Relaxed structures: Ia-3 La2O3(110) on P-4m2 InGaSb2(100) [zincblende (110)]

2 cells of La2O3(110) on 6 of InGaSb2(100), with [001] along [021]; the film is strained by −2.4% and −4.0% in the plane and +3.5% along its normal. The learned potential PET-MAD placed the film on the substrate, for up to three pairs of terminations. DFT then relaxed up to 6 Å on each side of the interface, with the rest of the substrate held and the rest of the film rigid, and the same atoms of each slab alone.

The strained slab of Ia-3 La2O3(110) alone (80 La and 120 O atoms), relaxed in r2SCAN+rVV10:
200
Lattice="8.8893 6.3882 0 -8.8893 12.7764 0 0 0 32" pbc="T T F"
La 2.443 8.988 6.521
La -6.446 12.183 6.521
O 4.297 3.391 6.636
O -1.886 3.966 6.631
O 4.297 12.973 6.636
O -1.886 13.548 6.631
La 4.219 5.797 6.741
O 4.567 8.124 6.694
La -4.67 8.991 6.741
O -4.322 11.318 6.694
O 0.441 0.496 6.826
La -0.082 2.697 6.796
O 0.441 10.078 6.826
La -0.082 12.279 6.796
O 1.979 6.873 6.942
O -6.91 10.068 6.942
La -2.308 6.222 6.999
La -2.308 15.804 6.999
O 6.407 5.383 7.058
O -2.483 8.577 7.058
O 1.189 3.638 8.428
La 5.546 9.347 8.39
La -3.343 12.541 8.39
O 1.188 13.22 8.428
O 3.131 9.977 8.495
O -5.758 13.171 8.496
O -1.199 2.023 8.719
La 3.424 2.839 8.739
La 7.922 6.013 8.67
O -0.779 6.847 8.714
La -0.967 9.207 8.671
O -1.199 11.605 8.719
La 3.424 12.422 8.739
O -0.779 16.429 8.714
O -3.229 5.295 9.002
O 3.705 5.264 8.972
La 1.333 5.936 9.041
O -5.184 8.458 8.972
O -3.229 14.877 9.002
La 1.333 15.519 9.041
La 0.189 2.683 10.581
La 0.189 12.265 10.58
O 0.319 0.267 10.712
O 6.592 5.329 10.679
O -2.297 8.523 10.679
O 4.938 8.545 10.655
O 0.319 9.85 10.712
O -3.951 11.739 10.655
La -1.926 6.217 10.827
La 2.627 9.442 10.815
La -6.262 12.636 10.815
La -1.926 15.799 10.827
O 2.195 7.126 10.947
O -6.695 10.32 10.947
O 2.502 2.334 10.956
O 0.084 5.008 10.99
O 2.502 11.916 10.956
O 0.084 14.591 10.99
La 4.47 6.218 11.069
La -4.42 9.412 11.069
O -3.193 5.221 12.598
La 7.851 6.207 12.635
La -1.038 9.401 12.635
O -3.193 14.804 12.598
O -0.872 2.299 12.681
O -0.872 11.881 12.681
O 3.347 4.99 12.819
O -5.543 8.184 12.819
La 1.219 6.033 12.893
La 5.667 9.231 12.89
La -3.222 12.425 12.89
La 1.219 15.616 12.893
O -0.906 7.083 12.968
O -0.906 16.666 12.968
O 3.32 9.772 13.102
O -5.569 12.966 13.102
La 3.484 2.672 13.151
O 5.638 6.853 13.187
O -3.251 10.047 13.187
La 3.484 12.254 13.151
La -2.014 5.879 14.706
La -2.014 15.462 14.706
O -0.08 0.17 14.843
O 2.338 7.059 14.811
O -0.08 9.753 14.843
O -6.552 10.254 14.811
O 0.256 4.959 14.86
O 0.255 14.542 14.86
La -0.169 2.633 14.973
La 4.359 5.876 14.961
La -4.53 9.07 14.961
La -0.169 12.215 14.973
O 2.142 2.238 15.078
O -2.451 3.548 15.106
O 4.754 3.564 15.106
O -4.135 6.758 15.106
O 2.142 11.82 15.078
O -2.451 13.131 15.106
La 2.252 9.372 15.23
La -6.637 12.566 15.23
O 5.652 6.814 16.744
O -3.237 10.008 16.744
La 1.084 6.15 16.773
O -1.295 6.823 16.816
La 1.084 15.733 16.773
O -1.295 16.405 16.816
La 3.444 2.845 17.042
La 7.889 6.037 17.043
La -1 9.231 17.043
O 3.699 10.065 16.991
La 3.444 12.427 17.042
O -5.19 13.259 16.991
O 3.189 5.207 17.093
O -5.7 8.401 17.093
O -0.705 2.054 17.265
O 1.238 8.452 17.34
La 5.802 9.114 17.31
O -7.652 11.646 17.34
O -0.705 11.636 17.265
La -3.087 12.308 17.31
La 4.638 5.896 18.853
La -4.252 9.09 18.853
O 2.135 2.123 18.974
O 4.749 3.447 19.004
O 0.452 5.326 18.978
O -4.14 6.641 19.004
O 2.135 11.705 18.974
O 0.452 14.908 18.978
La -1.832 6.246 19.109
La 2.529 9.396 19.121
La -6.361 12.59 19.121
La -1.832 15.828 19.109
O -2.256 3.917 19.224
O 6.968 5.518 19.243
O -1.922 8.712 19.243
O -2.256 13.5 19.224
O 4.551 8.207 19.27
O -4.338 11.401 19.27
La 0.01 2.997 19.377
La 0.01 12.58 19.377
La 3.405 3.024 20.93
O 1.217 8.423 20.872
O -7.672 11.617 20.872
La 3.405 12.606 20.93
O 3.567 5.498 20.956
O -5.323 8.692 20.956
O -1.099 1.79 21.122
O -1.099 11.372 21.122
La 1.213 6.024 21.179
La 5.674 9.255 21.167
O 3.544 10.293 21.227
La -3.216 12.449 21.167
O -5.346 13.487 21.227
La 1.212 15.607 21.179
La 7.918 5.858 21.41
O -1.139 6.572 21.414
La -0.971 9.052 21.41
O -1.139 16.154 21.414
O 1.185 3.651 21.477
O 1.185 13.233 21.477
La 2.45 9.096 22.96
La -6.439 12.29 22.96
O 4.399 3.375 23.127
O -2.14 3.866 23.133
O -4.491 6.569 23.127
O 4.692 8.186 23.093
O -4.197 11.38 23.093
O -2.14 13.448 23.133
La 4.34 5.853 23.23
La -4.55 9.047 23.23
La -0.106 2.71 23.298
La -0.106 12.292 23.298
O 0.291 0.364 23.403
O 2.024 6.716 23.378
O -6.865 9.91 23.378
O 0.291 9.946 23.403
O 6.661 5.437 23.459
O -2.228 8.631 23.459
La -2.116 6.174 23.655
La -2.116 15.756 23.655
O 1.224 3.785 24.877
O 3.115 10.104 24.937
O -5.774 13.298 24.937
O 1.224 13.367 24.877
La 5.473 9.412 24.992
La -3.417 12.607 24.992
La 3.477 2.846 25.196
La 7.973 6.091 25.203
La -0.916 9.286 25.203
La 3.477 12.428 25.196
O -0.498 7.02 25.273
O 7.418 8.225 25.273
O -1.471 11.419 25.273
O -0.498 16.603 25.273
O 3.731 5.286 25.413
O -5.158 8.48 25.413
O -3.275 5.239 25.459
La 1.496 5.906 25.467
O -3.275 14.821 25.459
La 1.496 15.489 25.467

The interface (30 Ga, 30 In, 80 La, 120 O and 60 Sb atoms), relaxed in r2SCAN+rVV10:
320
Lattice="8.8893 6.3882 0 -8.8893 12.7764 0 0 0 56" pbc="T T F"
Sb -2.229 4.46 6.969
Sb 2.215 4.46 6.969
Sb -6.674 10.848 6.969
Sb -2.229 10.848 6.969
Sb 2.215 10.848 6.969
Sb -2.229 17.236 6.969
In -0.007 5.939 7.72
In 4.437 5.939 7.72
In -4.452 12.327 7.72
In -0.007 12.327 7.72
In 4.438 12.327 7.72
In -0.007 18.715 7.72
Sb 0.003 1.752 9.411
Ga -2.217 3.246 9.351
Ga 2.228 3.246 9.351
Sb -4.441 8.14 9.411
Sb 0.003 8.14 9.411
Sb 4.448 8.14 9.411
Ga -6.662 9.634 9.351
Ga -2.217 9.634 9.351
Ga 2.228 9.634 9.351
Sb -4.441 14.528 9.411
Sb 0.003 14.528 9.411
Ga -2.217 16.023 9.351
In 0 0 11.629
Sb -2.222 4.681 11.629
Sb 2.222 4.681 11.629
In -4.445 6.388 11.629
In 0 6.388 11.629
In 4.445 6.388 11.629
Sb -6.667 11.069 11.629
Sb -2.222 11.069 11.629
Sb 2.222 11.069 11.629
In -4.445 12.776 11.629
In 0 12.776 11.629
Sb -2.222 17.457 11.629
Sb 0 1.708 13.851
Ga -2.222 3.194 13.851
Ga 2.222 3.194 13.851
Sb -4.445 8.096 13.851
Sb 0 8.096 13.851
Sb 4.445 8.096 13.851
Ga -6.667 9.582 13.851
Ga -2.222 9.582 13.851
Ga 2.222 9.582 13.851
Sb -4.445 14.484 13.851
Sb 0 14.484 13.851
Ga -2.222 15.971 13.851
In 0 0 16.073
Sb -2.222 4.681 16.073
Sb 2.222 4.681 16.073
In -4.445 6.388 16.073
In 0 6.388 16.073
In 4.445 6.388 16.073
Sb -6.667 11.069 16.073
Sb -2.222 11.069 16.073
Sb 2.222 11.069 16.073
In -4.445 12.776 16.073
In 0 12.776 16.073
Sb -2.222 17.457 16.073
Sb 0 1.708 18.296
Ga -2.222 3.194 18.296
Ga 2.222 3.194 18.296
Sb -4.445 8.096 18.296
Sb 0 8.096 18.296
Sb 4.445 8.096 18.296
Ga -6.667 9.582 18.296
Ga -2.222 9.582 18.296
Ga 2.222 9.582 18.296
Sb -4.445 14.484 18.296
Sb 0 14.484 18.296
Ga -2.222 15.971 18.296
In 0 0 20.518
Sb -2.222 4.681 20.518
Sb 2.222 4.681 20.518
In -4.445 6.388 20.518
In 0 6.388 20.518
In 4.445 6.388 20.518
Sb -6.667 11.069 20.518
Sb -2.222 11.069 20.518
Sb 2.222 11.069 20.518
In -4.445 12.776 20.518
In 0 12.776 20.518
Sb -2.222 17.457 20.518
Sb 0 1.731 22.724
Ga 2.238 3.205 22.72
Ga -2.197 9.547 22.703
Ga 6.64 9.554 22.688
Ga -2.181 15.939 22.703
Ga 2.221 15.911 22.656
Sb -4.437 8.055 22.771
Sb 0.037 8.085 22.763
Sb 4.41 8.085 22.792
Sb 0.024 14.412 22.811
Sb -4.433 14.48 22.753
Ga 2.219 9.663 22.86
Sb -6.735 11.142 24.777
Sb -2.101 11.167 24.844
Sb -2.242 4.715 24.86
Sb 2.256 4.714 24.946
In -4.428 12.717 24.949
Sb -2.209 17.497 24.871
In -0.033 0.116 25.015
In 0.002 6.41 25.029
In 4.296 12.688 24.992
In 4.48 6.462 25.113
In 0.185 12.828 25.189
Sb 2.202 10.86 25.308
Ga -2.161 9.175 26.529
Ga 2.124 15.597 26.515
Ga 6.751 9.133 26.583
Ga -2.133 15.527 26.618
Ga 2.244 2.701 26.654
Sb -4.475 8.109 27.182
Sb -4.371 14.229 27.341
Sb 0.037 1.527 27.494
Sb -0.167 7.752 27.489
Sb 4.672 7.838 27.592
Sb 0.038 14.391 27.62
Ga 2.25 9.087 27.821
O 2.257 9.286 29.65
La 4.188 3.405 30.156
O 2.009 4.31 30.226
La 4.2 13.02 30.173
O -0.379 2.111 30.328
La 2.411 6.53 30.304
La -6.476 9.821 30.33
O -0.472 11.633 30.265
O -6.601 12.225 30.264
La -2.196 3.375 30.387
La -2.249 12.976 30.372
O 2.046 13.885 30.352
O -2.659 5.583 30.5
O -2.69 15.197 30.53
La -0.162 9.398 30.596
O 0.221 16.617 30.648
La 0.022 18.962 30.586
O 4.569 5.518 30.651
O -4.255 8.73 30.667
O 0.366 7.137 30.931
La 1.051 3.085 32.017
O 5.388 8.826 31.993
O -3.486 12.018 32.024
La 1.029 12.64 31.974
O 3.431 11.951 32.124
O -5.45 15.223 32.119
O 7.391 5.584 32.322
La -1.308 6.409 32.344
La 3.17 9.582 32.314
O -1.084 13.6 32.332
La -1.265 15.998 32.302
O -1.089 4.019 32.383
O -1.554 8.778 32.351
La -5.731 12.787 32.354
O 2.927 7.198 32.537
O 0.934 10.256 32.515
O 0.936 0.764 32.628
O -6.01 10.371 32.597
La 5.284 6.507 32.651
La -3.646 9.726 32.692
La 6.389 9.751 34.188
La -2.476 12.961 34.182
O 1.675 3.915 34.272
O -2.63 5.768 34.345
O 0.008 7.123 34.325
O 1.65 13.453 34.259
O -2.603 15.372 34.328
O 0.021 16.704 34.317
La 3.978 3 34.425
La 8.531 6.229 34.439
La -0.357 9.422 34.44
La 3.946 12.571 34.41
O 4.016 10.066 34.48
O 4.404 5.325 34.557
O 6.515 7.444 34.606
O -4.493 8.492 34.576
O -2.356 10.633 34.617
O -4.787 13.304 34.571
La 2.139 6.235 34.667
La 2.127 15.795 34.685
O 0.903 0.828 36.211
La -1.252 6.23 36.249
O 0.903 10.41 36.211
La -1.252 15.813 36.249
O -1.419 3.751 36.294
O -1.419 13.333 36.294
O 3.252 7.447 36.433
O -5.637 10.641 36.433
La 0.932 3.207 36.503
La 5.38 6.404 36.506
La -3.509 9.598 36.506
La 0.932 12.789 36.503
O -1.384 8.548 36.581
O -1.384 18.13 36.581
O 3.279 2.665 36.715
O 3.279 12.248 36.715
O 0.961 5.584 36.8
La 3.115 9.765 36.764
La -5.774 12.959 36.764
O 0.961 15.166 36.8
La 8.613 6.558 38.32
La -0.276 9.752 38.32
O 4.261 5.378 38.424
O -4.628 8.572 38.424
O -2.21 5.879 38.456
O 6.343 7.478 38.473
O -2.546 10.672 38.473
O -2.21 15.461 38.456
La -2.121 3.416 38.587
La 2.24 6.561 38.575
La -6.649 9.755 38.575
La -2.121 12.999 38.587
O 0.161 2.501 38.72
O 1.845 8.873 38.719
O 4.457 10.2 38.691
O -7.044 12.067 38.719
O 0.161 12.083 38.72
O -4.432 13.394 38.691
La 4.347 12.648 38.843
La -4.543 15.842 38.843
O 0.947 5.623 40.358
La 5.515 6.287 40.386
O -0.995 8.809 40.429
La -3.375 9.481 40.386
O 0.947 15.205 40.358
O -0.995 18.391 40.429
O 2.9 2.372 40.605
O 2.9 11.954 40.605
La -1.29 6.4 40.656
O 3.41 7.23 40.707
La 3.155 9.592 40.655
O -5.48 10.424 40.707
La -5.734 12.786 40.655
La -1.29 15.983 40.656
La 0.797 3.323 40.923
O -1.585 3.995 40.879
La 0.797 12.906 40.923
O -1.585 13.577 40.879
O 5.361 3.985 40.953
O -3.528 7.18 40.953
La 1.961 6.542 42.467
La 1.961 16.124 42.467
O 6.147 7.112 42.591
O 1.85 8.99 42.618
O -2.743 10.306 42.591
O 4.464 10.314 42.587
O -7.039 12.184 42.618
O -4.425 13.508 42.587
La 4.07 3.041 42.735
La 8.431 6.191 42.722
La -0.458 9.386 42.722
La 4.07 12.623 42.735
O -0.034 2.132 42.838
O -0.034 11.714 42.838
O 2.048 4.23 42.883
O -0.369 6.919 42.856
O 2.048 13.812 42.883
O -0.369 16.501 42.856
La 6.589 9.44 42.991
La -2.3 12.634 42.991
O 5.382 4.015 44.486
O -3.507 7.209 44.486
La 3.194 9.414 44.543
La -5.695 12.608 44.543
O 3.032 6.939 44.569
O -5.857 10.134 44.569
O -1.191 4.259 44.736
O -1.191 13.842 44.736
La 0.925 3.183 44.781
La 5.386 6.413 44.792
La -3.503 9.607 44.792
O 3.055 11.727 44.84
La 0.925 12.765 44.781
O -5.834 14.921 44.84
O 7.738 5.865 45.028
La -1.319 6.579 45.023
O -1.151 9.059 45.028
La -1.319 16.162 45.023
O 5.413 8.786 45.09
O -3.476 11.98 45.09
La 4.149 3.341 46.573
La 4.149 12.923 46.573
O -0.15 2.183 46.746
O 1.907 4.251 46.706
O 2.2 9.063 46.74
O -0.15 11.766 46.746
O -6.689 12.257 46.74
O 1.907 13.834 46.706
La 2.259 6.584 46.843
La -6.63 9.778 46.843
La -2.184 3.339 46.911
La -2.184 12.922 46.911
O -2.581 5.685 47.017
O 4.575 5.722 46.992
O -4.314 8.916 46.992
O -2.581 15.267 47.017
O -0.062 7 47.072
O -0.062 16.582 47.072
La 8.716 6.264 47.268
La -0.174 9.458 47.268
O 5.374 8.652 48.49
O -3.515 11.847 48.49
La 1.126 3.025 48.605
O 3.484 11.916 48.551
La 1.126 12.607 48.605
O -5.405 15.11 48.551
La -1.374 6.346 48.816
La 3.122 9.592 48.809
La -5.767 12.786 48.809
La -1.374 15.928 48.816
O -0.819 4.212 48.887
O 7.097 5.417 48.887
O -1.792 8.611 48.887
O -0.82 13.795 48.887
O 2.868 7.151 49.027
O -6.021 10.345 49.027
O 0.985 0.81 49.072
La 5.103 6.531 49.08
La -3.787 9.725 49.08
O 0.985 10.392 49.072
